Relaxed structures from a DFT study of an O vacancy near the interface of amorphous Al2O3 on amorphous InGaZnO4

They can include metastable forms and reference structures, such as a clean host or a free molecule. Learned potentials proposed many of the starting structures, and made any amorphous part.

A periodic cell (Al52Ga20In20O157Zn20), relaxed in HSE06:
269
Lattice="11 0 0 0 11 0 0 0 25.6374" pbc="T T T"
O 7.585 9.428 0.165
O 0.252 9.879 0.223
Ga 8.32 3.729 0.305
In 2.608 3.966 0.498
Zn 6.878 0.162 0.637
O 5.757 7.215 0.644
Zn 3.531 0.538 0.669
In 3.613 7.537 1.044
In 9.389 9.041 1.042
Ga 5.724 5.335 1.059
O 9.005 5.302 1.084
In 10.965 6.115 1.141
O 1.399 7.686 1.084
O 5.858 3.23 1.16
O 3.868 5.418 1.261
O 3.062 2.211 1.629
O 9.103 2.661 1.611
Zn 0.014 2.86 1.612
O 3.336 9.797 1.578
O 0.397 0.925 1.721
Zn 1.456 9.615 1.809
O 0.944 4.454 2.174
O 5.804 0.278 2.309
Ga 5.831 2.1 2.548
O 9.662 7.512 2.522
O 8.805 10.532 2.48
O 6.397 5.566 2.858
Zn 8.458 5.786 2.933
Ga 10.371 0.265 3.077
O 4.309 7.698 3.062
Ga 2.862 2.014 3.43
Zn 8.869 2.843 3.516
O 0.418 9.701 3.484
In 4.279 9.872 3.457
O 1.08 6.702 3.689
O 7.179 2.031 3.801
O 4.62 2.655 3.866
Ga 10.756 7.955 3.948
Zn 5.017 4.665 3.973
Ga 1.369 4.861 3.958
O 2.915 0.339 4.119
In 7.393 10.896 4.131
O 9.311 4.534 4.266
Zn 2.899 7.105 4.25
In 6.027 7.325 4.283
O 1.657 2.995 4.364
O 6.034 9.382 4.403
O 10.126 1.434 4.477
O 3.229 5.168 4.551
O 7.9 6.897 5.017
Zn 1.618 10.167 5.023
O 2.978 8.816 5.119
Ga 5.706 2.393 5.5
O 6.182 4.192 5.522
O 8.754 10.064 5.509
Zn 0.135 2.955 5.669
O 10.633 8.1 5.74
O 6.58 0.869 5.936
O 0.87 4.907 5.876
In 8.249 5 5.955
O 5.062 6.834 6.117
In 2.797 4.028 6.364
In 9.779 0.535 6.488
O 4.141 2.314 6.577
In 8.662 8.223 6.575
Zn 0.287 6.534 6.72
O 0.832 10.731 6.719
In 3.873 8.291 6.928
O 9.736 2.597 7.03
Zn 2.743 0.936 7.11
O 1.496 2.535 7.186
O 4.159 10.389 7.29
Zn 5.636 5.396 7.385
O 9.401 6.3 7.37
O 1.736 7.693 7.612
In 6.378 10.816 7.667
O 7.434 4.434 7.787
O 7.066 8.812 7.809
Ga 0.825 9.307 7.918
O 3.993 4.49 7.994
O 8.445 0.422 8.151
In 8.092 2.557 8.507
Ga 4.417 2.717 8.555
O 6.086 1.889 8.653
O 10.139 9.058 8.65
In 0.249 3.017 8.812
Zn 8.564 5.51 9.014
O 4.203 8.325 9.022
O 3.34 1.166 9.109
Ga 3.892 10.22 9.181
O 5.916 6.11 9.28
O 1.983 9.769 9.348
O 10.976 1.092 9.549
O 9.444 3.789 9.634
Zn 2.256 7.595 9.579
In 6.297 8.138 9.641
O 5.705 10.381 9.781
O 1.661 3.904 10.02
In 9.374 10.928 9.988
Zn 1.678 0.511 10.145
O 8.329 7.057 10.226
Ga 9.988 7.908 10.151
O 4.511 3.44 10.37
Ga 4.701 5.298 10.376
O 0.487 6.928 10.401
Zn 6.143 1.235 10.553
O 8.094 1.501 10.59
O 3.221 6.433 10.77
Ga 2.864 3.031 11.19
O 9.744 9.375 11.312
In 1.185 5.328 11.612
O 2.178 1.425 11.72
In 9.19 2.846 11.74
O 3.378 9.366 11.865
O 5.441 5.937 12.036
Zn 7.542 6.274 11.975
Ga 4.221 7.523 11.991
O 5.889 8.489 11.959
O 5.259 1.217 12.238
O 10.937 3.701 12.268
O 8.11 4.518 12.402
Zn 4.989 10.333 12.42
O 2.84 4.269 12.516
O 10.129 1.093 12.797
Ga 0.951 1.276 13.071
Ga 9.789 8.94 13.112
O 8.293 7.759 13.216
Zn 4.35 4.904 13.445
O 0.539 8.283 13.439
Ga 2.283 9.116 13.35
O 3.266 7.361 13.527
Ga 5.936 2.038 13.696
O 0.594 5.617 13.656
O 7.785 2.186 13.786
Ga 6.681 8.438 13.769
O 1.536 10.757 13.932
O 5.87 3.84 14.029
Al 0.055 4.002 14.055
Al 7.752 4.06 14.066
O 6.24 10.186 14.083
O 1.013 2.546 14.346
O 9.481 9.94 14.602
Al 0.646 6.985 14.664
In 9.304 1.07 14.794
O 9.441 3.822 14.85
O 7.47 5.581 15.046
O 3.104 9.232 15.128
O 5.743 7.609 15.23
Al 3.643 7.509 15.34
O 5.315 1.453 15.379
O 4.129 5.702 15.361
O 10.198 7.239 15.616
Al 1.943 10.443 15.674
Al 6.182 10.934 15.68
Al 5.832 5.688 15.832
O 1.974 6.777 15.759
O 3.075 3.411 15.854
Al 1.404 2.534 16.096
O 0.668 4.273 16.124
Al 2.451 5.054 16.104
Al 8.636 6.494 16.067
Al 9.827 8.976 16.059
O 7.821 0.321 16.227
O 2.237 1.007 16.325
Al 4.6 2.766 16.419
O 8.188 8.251 16.376
O 0.458 9.67 16.389
O 10.526 1.881 16.46
Al 9.829 3.582 16.671
O 5.752 4.103 16.784
O 5.529 9.756 16.804
Al 6.507 8.22 16.936
O 8.93 5.147 17.206
O 8.08 2.813 17.252
O 3.957 7.669 17.303
O 6.657 6.392 17.367
Al 7.286 4.325 17.63
O 2.718 10.171 17.705
Al 7.901 1.159 17.779
Al 4.181 9.318 17.846
O 4.294 1.94 17.932
O 2.521 5.219 17.872
O 1.531 2.582 18.078
Al 0.975 9.589 18.099
Al 2.63 1.064 18.153
Al 2.727 6.883 18.341
O 10.317 3.519 18.51
Al 1.147 4.313 18.641
O 1.371 7.956 18.579
O 10.188 9.099 18.58
O 6.485 0.549 18.653
Al 10.884 1.798 18.662
O 6.72 8.495 18.719
O 9.322 0.818 18.763
O 0.859 0.209 18.854
O 0.116 5.755 18.904
Al 7.2 6.785 19.148
Al 9.456 5.057 19.217
O 7.459 4.751 19.339
O 8.937 6.84 19.328
Al 10.689 7.444 19.287
Al 5.113 1.524 19.472
O 4.538 9.361 19.631
Al 9.476 10.307 19.663
Al 6.371 9.975 19.789
O 3.339 0.902 19.887
O 3.458 6.741 19.949
O 1.886 4.242 20.347
O 5.95 6.399 20.36
O 0.44 1.921 20.466
O 5.962 2.826 20.464
O 7.984 10.17 20.502
Al 0.95 0.202 20.741
Al 4.838 7.773 20.73
Al 6.151 4.644 20.806
O 5.567 0.37 20.879
O 9.762 4.727 20.949
O 2.06 9.77 20.866
Al 3.746 10.489 20.937
O 0.09 7.491 21.014
Al 2.933 5.487 21.067
O 10.421 10.37 21.106
O 6.178 8.806 21.449
Al 1.289 3.017 21.482
O 4.369 4.616 21.69
Al 6.597 1.677 21.803
Al 0.016 5.813 21.833
Al 1.652 8.176 21.778
O 3.607 8.221 22.003
Al 7.576 9.623 22.128
O 8.258 2.352 22.238
O 1.798 6.286 22.157
O 7.192 4.853 22.312
Al 8.877 4.188 22.395
O 0.977 0.469 22.548
O 2.675 2.464 22.519
O 0.413 3.991 22.636
O 3.856 10.94 22.747
Al 4.141 3.364 22.919
Al 10.587 10.217 22.887
O 7.009 0.132 22.991
O 9.007 9.032 23.003
O 5.593 2.367 23.124
O 9.712 5.941 23.104
Al 2.451 0.848 23.307
O 0.768 8.861 23.275
Al 4.181 7.984 23.625
Al 6.719 5.819 23.73
O 5.22 6.613 23.655
Al 5.357 10.884 23.705
Al 9.119 7.421 23.832
Al 8.677 1.698 23.853
O 9.966 0.5 24.175
O 9.315 3.517 24.198
O 5.398 9.184 24.226
Al 0.101 3.888 24.33
O 4.083 3.495 24.682
O 2.852 8.056 24.747
O 2.134 0.504 24.961
Al 5.715 2.633 25.024
Al 1.037 8.374 24.994
O 6.749 4.658 25.114
Al 6.595 8.15 25.076
O 5.183 0.818 25.218
O 7.493 1.955 25.169
O 1.007 5.092 25.214
O 10.238 7.632 25.218
O 0.563 2.526 25.323
Al 0.422 0.708 25.488

A periodic cell (Al104Ga40In40O315Zn40, charge +2), relaxed in HSE06:
539
Lattice="11 11 0 -11 11 0 0 0 25.6374" pbc="T T T"
O 7.566 9.336 0.012
O -3.431 9.411 0.222
O 0.22 9.91 0.196
O 0.236 20.877 0.192
Ga -2.676 3.749 0.322
In 2.599 14.968 0.452
In 2.511 3.929 0.602
O -5.326 7.183 0.662
O 5.681 7.294 0.729
Zn 6.901 11.103 0.662
Zn -7.435 11.561 0.721
Zn 3.539 11.552 0.666
Ga -2.81 14.457 0.688
Zn -4.194 11.049 0.79
In -1.627 19.962 0.883
Ga -5.342 16.408 1.014
In -0.138 17.059 1.004
O -2.023 5.323 1.091
In -7.451 7.511 1.096
In 3.514 7.549 1.092
O 1.37 7.74 1.084
In -1.595 9.053 1.052
O -2.197 16.15 1.058
Ga 5.68 16.317 1.111
O 1.361 18.678 1.124
O 3.813 5.418 1.231
In -0.054 6.14 1.156
O -4.83 14.251 1.226
O 5.857 14.27 1.24
O 3.823 16.397 1.288
O -1.919 2.668 1.629
O -7.68 9.801 1.611
O 3.312 9.822 1.589
O 3.036 13.229 1.614
Zn 0.108 13.836 1.64
O 0.37 0.913 1.719
Zn -0.024 2.849 1.661
O 0.448 11.886 1.715
O -7.888 13.199 1.72
Zn -9.563 9.638 1.818
Zn 1.423 9.737 1.809
O -1.777 13.476 1.819
O 0.881 15.515 2.121
O 0.921 4.446 2.187
O 8.74 10.471 2.337
O 5.815 11.254 2.318
O -5.262 11.307 2.389
O -1.346 18.426 2.386
O -1.355 7.516 2.514
O -2.251 10.542 2.474
Ga -5.166 13.123 2.622
Ga 5.816 13.078 2.571
O -4.678 16.583 2.832
O -4.624 5.581 2.886
Zn -2.619 16.768 2.935
Zn -2.564 5.787 2.952
Ga 10.278 11.214 3.018
Ga -0.685 11.306 3.043
O -6.723 7.683 3.094
O 4.229 7.695 3.087
Ga 2.832 13.022 3.421
O 0.349 20.674 3.445
Zn -2.146 2.838 3.545
O 0.359 9.718 3.472
In -6.784 9.85 3.526
In 4.212 9.865 3.492
Ga -8.151 12.996 3.509
O 1.039 6.692 3.67
Zn -2.09 13.806 3.703
O 1.085 17.694 3.718
O 7.171 13.015 3.806
Ga -0.267 7.966 3.948
O -3.817 13.031 3.865
O 4.594 13.631 3.876
O -6.388 13.676 3.905
Ga 1.331 15.857 3.933
Ga -0.278 18.902 3.857
Ga 1.331 4.857 3.985
Zn 5.004 15.646 3.994
Zn -6.019 15.688 3.999
In 7.343 10.879 4.099
O 2.864 11.353 4.129
In -3.634 10.89 4.195
O -8.131 11.329 4.203
O 1.537 13.986 4.249
O -1.692 4.538 4.269
Zn 2.839 7.104 4.296
In -4.993 7.318 4.308
In 5.974 7.328 4.272
O -1.712 15.569 4.264
Zn 2.892 18.072 4.307
O -0.924 1.388 4.42
O 1.602 2.99 4.369
O -4.997 9.375 4.419
O 5.978 9.376 4.408
O -0.872 12.381 4.524
O 3.189 5.165 4.575
O 3.204 16.122 4.554
O -3.117 6.89 5.032
Zn -9.476 10.117 5.019
Zn 1.55 10.18 5.021
O -3.133 17.901 4.956
O -8.065 8.81 5.133
O 2.919 8.829 5.135
O 8.725 10.059 5.442
O -2.278 10.053 5.548
Ga -5.301 13.414 5.546
Ga 5.687 13.387 5.515
O -4.834 15.218 5.532
O 6.181 15.179 5.525
Zn 0.127 2.952 5.692
O -0.384 8.102 5.739
Zn 0.166 13.927 5.693
O -0.421 19.074 5.65
O 0.853 4.916 5.9
O 6.538 11.846 5.918
O 0.865 15.898 5.882
In -2.753 4.99 5.966
O -4.457 11.871 5.973
In -2.766 16.032 5.957
O -5.988 6.822 6.126
O 5.024 6.83 6.111
In 2.775 4.059 6.414
In 9.735 11.534 6.439
In 2.793 15.075 6.408
In -1.222 11.508 6.526
In -2.363 19.231 6.524
In -2.354 8.212 6.598
O -6.878 13.342 6.596
O 4.127 13.343 6.589
Zn 0.268 6.545 6.739
O -10.22 10.729 6.71
O 0.816 10.728 6.741
Zn 0.268 17.553 6.674
In -7.151 8.303 6.944
In 3.849 8.296 6.931
O -1.299 2.599 6.989
O -1.254 13.581 7.038
Zn -8.261 11.934 7.095
Zn 2.758 11.935 7.103
O 1.485 2.537 7.198
O 1.512 13.533 7.176
O -6.861 10.393 7.304
O 4.142 10.388 7.291
O -1.624 17.323 7.346
Zn -5.365 5.411 7.408
O -1.611 6.301 7.383
Zn -5.373 16.398 7.382
O 1.724 7.689 7.621
O 1.707 18.713 7.597
In -4.634 10.814 7.703
In 6.361 10.814 7.66
O -3.579 4.442 7.797
O -3.957 8.806 7.827
O 7.054 8.81 7.778
O -3.565 15.426 7.78
Ga 0.818 9.304 7.936
Ga 0.809 20.33 7.933
O 3.988 4.502 8.034
O 3.995 15.506 8.028
O 8.431 11.424 8.119
O -2.568 11.417 8.174
In -2.908 13.555 8.511
In 8.084 13.558 8.5
O 6.081 12.887 8.642
Ga -6.597 13.713 8.577
Ga 4.414 13.722 8.568
O -0.884 20.064 8.631
O -0.87 9.056 8.663
O -4.921 12.897 8.665
In 0.244 3.016 8.825
In 0.253 14.013 8.804
Zn -2.448 5.514 9.029
O -6.817 8.331 9.037
O 4.199 8.322 9.022
Zn -2.437 16.511 8.998
O -7.677 12.168 9.114
O 3.342 12.164 9.11
Ga -7.125 10.228 9.2
Ga 3.888 10.216 9.188
O -5.091 6.118 9.301
O 5.917 6.109 9.264
O -9.036 9.774 9.359
O 1.98 9.764 9.357
O -0.037 1.094 9.552
O -1.56 3.787 9.626
Zn 2.249 7.592 9.587
In 6.3 8.135 9.618
O -0.036 12.095 9.555
O -1.547 14.797 9.624
Zn 2.243 18.598 9.572
In -4.716 8.142 9.663
O -5.313 10.39 9.807
O 5.707 10.375 9.774
O 1.663 3.895 10.028
In -1.635 10.929 10.011
In 9.359 10.92 9.951
O 1.69 14.883 9.996
Zn 1.673 11.516 10.127
Ga -1.023 18.901 10.119
O -2.676 7.058 10.243
Ga -1.017 7.909 10.167
Zn -9.337 11.52 10.153
O -2.681 18.052 10.21
Ga 4.689 5.291 10.344
O 0.481 6.925 10.407
O -6.492 14.432 10.389
O 4.524 14.434 10.383
Ga 4.691 16.295 10.387
O 0.474 17.915 10.36
Zn 6.143 12.232 10.544
Zn -4.862 12.262 10.569
O -2.908 12.515 10.597
O 8.093 12.5 10.573
O 3.216 6.421 10.765
O 3.205 17.435 10.777
Ga 2.859 3.023 11.207
Ga 2.874 14.011 11.197
O -1.259 9.376 11.329
O -1.276 20.369 11.277
In 1.176 5.322 11.612
In 1.204 16.319 11.561
In -1.816 2.843 11.738
O -8.819 12.411 11.734
O 2.193 12.4 11.71
In -1.777 13.854 11.714
O 5.898 8.482 11.945
O 3.389 9.346 11.855
O -7.614 9.383 11.869
Zn -3.462 17.255 11.944
O 5.445 5.928 12.012
Zn -3.458 6.279 11.986
Ga -6.788 7.527 11.998
Ga 4.229 7.512 11.973
O -5.112 8.489 11.972
O -5.572 5.942 12.05
O 5.261 12.209 12.232
O -0.009 14.659 12.235
O -0.062 3.685 12.27
O -5.751 12.231 12.252
O -2.891 4.523 12.411
Zn -5.994 10.342 12.409
Zn 4.992 10.326 12.407
O -2.867 15.511 12.392
O 2.821 4.259 12.536
O 2.849 15.259 12.515
O -0.87 1.097 12.798
O -0.871 12.085 12.799
Ga 0.957 12.245 13.049
Ga 0.949 1.272 13.078
Ga -1.208 8.948 13.13
Ga -1.207 19.935 13.064
O -2.705 7.765 13.241
O -2.694 18.734 13.214
Ga 2.294 9.092 13.337
Zn 4.346 4.909 13.418
O 0.543 8.277 13.439
Ga -8.704 9.154 13.356
O 0.558 19.303 13.381
O 3.281 7.34 13.519
Zn 4.353 15.897 13.452
O 3.261 18.387 13.54
O 0.602 16.614 13.584
O 0.573 5.616 13.65
Ga 6.69 8.429 13.732
Ga 5.94 13.038 13.683
Ga -5.083 13.056 13.711
Ga -4.32 8.444 13.78
O -3.233 13.175 13.798
O 7.787 13.189 13.769
O 1.557 10.733 13.914
O -9.487 10.759 13.972
O -5.121 14.868 14.028
Al -3.22 15.028 14.045
Al 0.119 14.983 14.02
Al 0.06 3.995 14.056
Al -3.247 4.06 14.074
O -4.764 10.189 14.097
O 6.252 10.17 14.073
O 5.868 14.835 14.05
O 1.055 13.508 14.324
O 1.009 2.533 14.361
O 9.492 9.954 14.545
O -1.495 9.952 14.625
Al 0.689 17.985 14.574
Al 0.644 6.979 14.661
In -1.695 12.084 14.789
In 9.316 12.097 14.784
O -1.512 14.774 14.799
O -1.555 3.8 14.855
O -3.524 5.581 15.066
O 3.133 9.212 15.124
O -3.487 16.514 15.082
O 5.791 7.566 15.216
O -7.911 9.242 15.161
Al -7.369 7.519 15.349
Al 3.635 7.483 15.332
O -5.251 7.622 15.257
O 4.127 5.688 15.363
O 5.341 12.45 15.375
O -5.694 12.461 15.395
O 4.128 16.718 15.38
O -0.77 18.252 15.507
O -0.789 7.246 15.631
Al 1.972 10.432 15.647
Al -9.091 10.429 15.713
Al -4.819 10.946 15.687
Al 6.207 10.929 15.663
O 1.96 17.783 15.737
Al -5.165 5.712 15.845
O 1.974 6.768 15.754
Al -5.164 16.653 15.784
O 3.073 3.402 15.878
O 3.105 14.431 15.867
O 0.693 15.273 16.007
Al -2.293 17.494 15.994
Al -1.158 19.968 15.954
Al 1.409 2.532 16.108
O 0.672 4.277 16.105
Al 2.441 5.048 16.112
Al -2.354 6.509 16.069
Al -1.147 8.982 16.079
Al 1.466 13.526 16.064
Al 2.434 16.066 16.096
O -3.18 11.346 16.23
O 7.848 11.323 16.213
O 2.294 11.993 16.297
O -2.795 8.266 16.388
O 0.503 9.651 16.378
O -8.786 11.99 16.37
Al -6.404 13.761 16.444
Al 4.639 13.779 16.404
O -2.758 19.23 16.372
O -0.452 1.891 16.501
O -0.401 12.888 16.495
O 0.419 20.647 16.452
Al -1.072 14.618 16.608
Al -1.14 3.604 16.673
O 5.567 9.73 16.782
O -5.468 9.774 16.832
O -5.222 15.083 16.776
O 5.766 15.126 16.799
Al -4.47 8.241 16.948
Al 6.544 8.196 16.888
O -2.036 5.167 17.212
O 8.096 13.831 17.243
O -2.821 13.852 17.185
O -1.936 16.196 17.162
O 3.982 7.639 17.319
O -7.08 7.676 17.318
O -4.328 6.411 17.385
O -4.29 17.357 17.355
Al -3.622 15.378 17.475
Al -3.688 4.346 17.623
O 2.76 10.161 17.702
Al 4.214 9.297 17.818
O -8.323 10.131 17.756
Al -3.08 12.212 17.762
Al 7.917 12.175 17.758
O 2.528 5.217 17.884
Al -6.828 9.323 17.852
O 4.337 12.942 17.915
O 2.384 16.262 17.876
O -6.732 12.925 17.952
O 1.597 13.576 18.043
O 1.554 2.6 18.116
Al 1.018 9.572 18.082
Al 2.68 12.054 18.119
Al -8.395 12.05 18.183
Al 0.938 20.561 18.17
Al 2.772 6.86 18.392
Al 2.722 17.892 18.377
O -0.654 3.549 18.52
O -0.553 14.602 18.463
Al -0.109 1.825 18.648
O 1.413 7.946 18.619
O -0.789 9.104 18.555
O 6.507 11.537 18.631
Al -0.073 12.79 18.551
Al 1.226 4.31 18.735
O -4.259 8.516 18.735
O 6.766 8.486 18.69
O -4.494 11.631 18.67
O -1.652 11.847 18.732
O 1.31 18.892 18.693
O 0.89 11.198 18.811
O 9.324 11.866 18.771
Al 1.234 15.236 18.779
O -0.79 20.104 18.76
O -10.154 11.224 18.874
O 0.191 5.741 19.068
Al -3.746 17.809 19.083
Al -1.515 5.052 19.231
Al -3.768 6.802 19.153
O -3.42 15.666 19.217
O -3.515 4.757 19.339
O -2.025 6.836 19.308
Al -0.291 7.459 19.298
Al -1.515 15.969 19.27
O -2.009 17.763 19.332
Al 5.146 12.523 19.451
Al -5.911 12.554 19.484
Al -0.344 18.475 19.476
O 4.573 9.334 19.614
O -6.45 9.382 19.639
Al -1.514 10.329 19.632
O 0.233 16.682 19.562
Al 9.492 10.391 19.703
Al -4.618 10.015 19.783
Al 6.399 9.976 19.757
O -7.705 11.893 19.929
O 3.368 11.902 19.862
O 3.556 17.712 19.924
O 3.538 6.668 19.993
O 6.019 6.322 20.299
O 2.133 15.087 20.343
O 2.079 4.255 20.444
O -4.984 6.413 20.399
O 0.495 12.94 20.382
O 6.024 13.803 20.45
O 0.484 1.971 20.482
O -3.004 10.205 20.495
O 7.99 10.198 20.498
O -5.16 13.915 20.504
Al -4.531 15.586 20.599
Al -6.114 7.783 20.738
Al 4.901 7.757 20.691
Al 0.971 11.213 20.682
Al -10.007 11.251 20.747
Al 6.205 15.634 20.792
O -8.959 9.757 20.871
O 2.091 9.778 20.872
Al 3.781 10.501 20.907
O 5.587 11.347 20.86
O -5.45 11.417 20.876
O -1.244 4.713 20.966
O 0.033 7.566 21.033
Al -7.244 10.48 20.964
O -1.399 15.502 20.967
Al 3.043 16.441 21.037
O -0.555 10.397 21.066
O 10.414 10.521 21.145
Al 2.966 5.579 21.259
O -0.112 18.619 21.259
O 6.23 8.769 21.424
Al 1.327 3.051 21.507
O -4.816 8.841 21.46
Al 1.421 13.906 21.464
Al 0.066 16.581 21.562
O 4.456 15.56 21.686
Al 1.693 19.169 21.746
Al -0.006 5.847 21.795
Al 1.601 8.224 21.779
Al 6.662 12.653 21.759
Al -4.475 12.682 21.875
O 1.792 17.312 21.932
O -7.388 8.244 22.002
O 3.654 8.152 21.984
Al 7.595 9.639 22.12
Al -3.417 9.664 22.127
O 1.728 6.376 22.178
O 8.275 13.377 22.248
O -3.822 4.829 22.337
O -2.858 13.366 22.254
O -3.899 15.887 22.26
Al -2.122 4.225 22.425
O 4.309 4.932 22.409
O 0.98 11.538 22.491
O -8.331 13.433 22.533
O 2.76 13.395 22.536
O 0.599 15.001 22.533
Al -2.2 15.294 22.495
O -9.964 11.435 22.587
O 0.465 4.029 22.653
O 3.86 10.9 22.724
O -7.122 10.933 22.787
Al -0.42 10.287 22.855
Al 4.2 14.309 22.914
O -1.167 16.936 22.936
Al -0.423 21.367 22.899
O -1.959 9.103 22.984
O 9.057 9.086 22.957
O -4.063 11.112 23.008
O 7.064 11.142 22.98
O -1.261 5.963 23.075
O 5.564 13.173 23.113
Al -6.972 14.31 23.128
Al -0.893 18.65 23.144
O -5.461 13.423 23.178
O 0.772 8.936 23.275
Al 2.458 11.796 23.291
O 0.661 19.787 23.277
Al -8.514 11.837 23.367
Al -5.141 16.476 23.372
O -5.969 6.475 23.616
Al -6.859 7.93 23.639
Al 4.179 8.293 23.61
Al -4.44 5.747 23.723
O 5.668 7.166 23.744
Al 5.374 11.175 23.69
Al -1.749 7.485 23.755
Al -5.645 10.828 23.782
Al -2.247 12.834 23.832
Al 8.676 12.745 23.867
O -1.016 11.566 24.141
O -1.593 14.549 24.06
O -1.669 3.552 24.206
O -3.434 7.15 24.189
O 9.981 11.566 24.193
Al 0.153 14.895 24.219
Al 0.115 3.923 24.342
O -5.659 9.13 24.282
O 5.256 9.492 24.355
O 2.861 8.066 24.724
O 4.137 14.519 24.661
O 2.806 19.056 24.748
O 2.135 11.48 24.944
O -7.072 14.22 24.864
O -4.852 15.657 24.903
Al 1.033 8.415 24.994
O -8.85 11.492 25.015
O -4.317 4.593 25.108
Al 6.294 8.275 25.1
Al -5.26 13.692 25.05
Al 5.75 13.713 25.116
O 1.026 16.103 25.137
O -0.673 18.57 25.053
Al 1.052 19.367 25.066
O 0.991 5.129 25.242
O -0.737 7.66 25.201
Al -4.467 8.18 25.189
O 7.507 12.99 25.183
O -3.437 13.089 25.153
O -5.726 11.803 25.285
O 5.205 11.934 25.308
O 0.579 13.552 25.302
O 0.59 2.558 25.352
Al 0.434 0.732 25.517
Al 0.425 11.731 25.462
